Relaxed structures: Fm-3m GeTe(100) on Fm-3m SnF3(100)

2 cells of GeTe(100) on 1 of SnF3(100), with [010] along [011]; the film is strained by +3.3% and +3.3% in the plane and −0.2% along its normal. The learned potential PET-MAD placed the film on the substrate, for up to three pairs of terminations. DFT then relaxed up to 6 Å on each side of the interface, with the rest of the substrate held and the rest of the film rigid, and the same atoms of each slab alone.

The interface (30 F, 16 Ge, 10 Sn and 16 Te atoms), relaxed in r2SCAN+rVV10:
72
Lattice="6.1395 0 0 0 6.1395 0 0 0 57.6" pbc="T T F"
F 6.086 0.199 7.004
F 1.417 4.397 8.624
Sn 3.081 2.627 8.686
F 4.707 4.386 8.66
Sn 6.131 5.793 8.833
F 1.4 1.028 9.295
F 4.718 1.019 9.333
F 3.069 3.047 10.829
F 0.011 5.295 10.755
Sn 0 0 12.858
F 1.667 1.667 12.858
F 4.472 1.667 12.858
Sn 3.07 3.07 12.858
F 1.667 4.472 12.858
F 4.472 4.472 12.858
F 3.07 3.07 14.841
F 0 0 15.217
Sn 0 0 17.2
F 1.402 1.402 17.2
F 4.737 1.402 17.2
Sn 3.07 3.07 17.2
F 1.402 4.737 17.2
F 4.737 4.737 17.2
F 0 0 19.183
F 3.07 3.07 19.558
Sn 0 0 21.541
F 1.667 1.667 21.541
F 4.472 1.667 21.541
Sn 3.07 3.07 21.541
F 1.667 4.472 21.541
F 4.472 4.472 21.541
F 1.03 0.006 23.587
F 3.126 3.067 23.572
F 5.257 1.412 25.03
F 5.253 4.731 25.021
Sn 0.484 6.138 25.472
Sn 3.597 3.069 25.706
F 1.873 4.707 25.741
F 1.877 1.424 25.752
F 6.038 6.122 27.3
Te 5.866 2.822 29.559
Te 2.68 5.88 29.573
Ge 2.491 3.136 29.697
Ge 6.028 0.053 29.787
Ge 2.908 0.003 32.396
Ge 5.625 3.089 32.401
Te 2.766 2.822 32.452
Te 5.761 5.892 32.569
Ge 2.713 2.876 35.562
Te 5.782 2.876 35.562
Te 2.713 5.946 35.562
Ge 5.782 5.946 35.562
Te 2.713 2.876 38.53
Ge 5.782 2.876 38.53
Ge 2.713 5.946 38.53
Te 5.782 5.946 38.53
Ge 2.713 2.876 41.497
Te 5.782 2.876 41.497
Te 2.713 5.946 41.497
Ge 5.782 5.946 41.497
Te 2.713 2.876 44.465
Ge 5.782 2.876 44.465
Ge 2.713 5.946 44.465
Te 5.782 5.946 44.465
Te 5.911 2.757 47.611
Te 2.841 5.827 47.611
Ge 2.619 2.951 47.71
Ge 5.688 6.021 47.71
Ge 5.664 3.01 50.358
Ge 2.594 6.08 50.358
Te 2.841 2.76 50.5
Te 5.911 5.83 50.5

The strained slab of Fm-3m GeTe(100) alone (16 Ge and 16 Te atoms), relaxed in r2SCAN+rVV10:
32
Lattice="6.1395 0 0 0 6.1395 0 0 0 34.56" pbc="T T F"
Te 5.734 2.792 6.825
Te 2.803 5.861 6.826
Ge 5.576 0.039 6.977
Ge 2.957 3.108 6.978
Ge 5.958 3.061 9.623
Ge 2.571 6.13 9.625
Te 2.69 2.8 9.727
Te 5.842 5.871 9.726
Ge 2.73 2.932 12.83
Te 5.8 2.932 12.83
Te 2.73 6.002 12.83
Ge 5.8 6.002 12.83
Te 2.73 2.932 15.798
Ge 5.8 2.932 15.798
Ge 2.73 6.002 15.798
Te 5.8 6.002 15.798
Ge 2.73 2.932 18.765
Te 5.8 2.932 18.765
Te 2.73 6.002 18.765
Ge 5.8 6.002 18.765
Te 2.73 2.932 21.733
Ge 5.8 2.932 21.733
Ge 2.73 6.002 21.733
Te 5.8 6.002 21.733
Te 5.928 2.813 24.879
Te 2.858 5.883 24.879
Ge 2.636 3.007 24.978
Ge 5.705 6.077 24.978
Ge 5.681 3.066 27.626
Ge 2.612 6.136 27.626
Te 2.858 2.816 27.768
Te 5.928 5.885 27.768
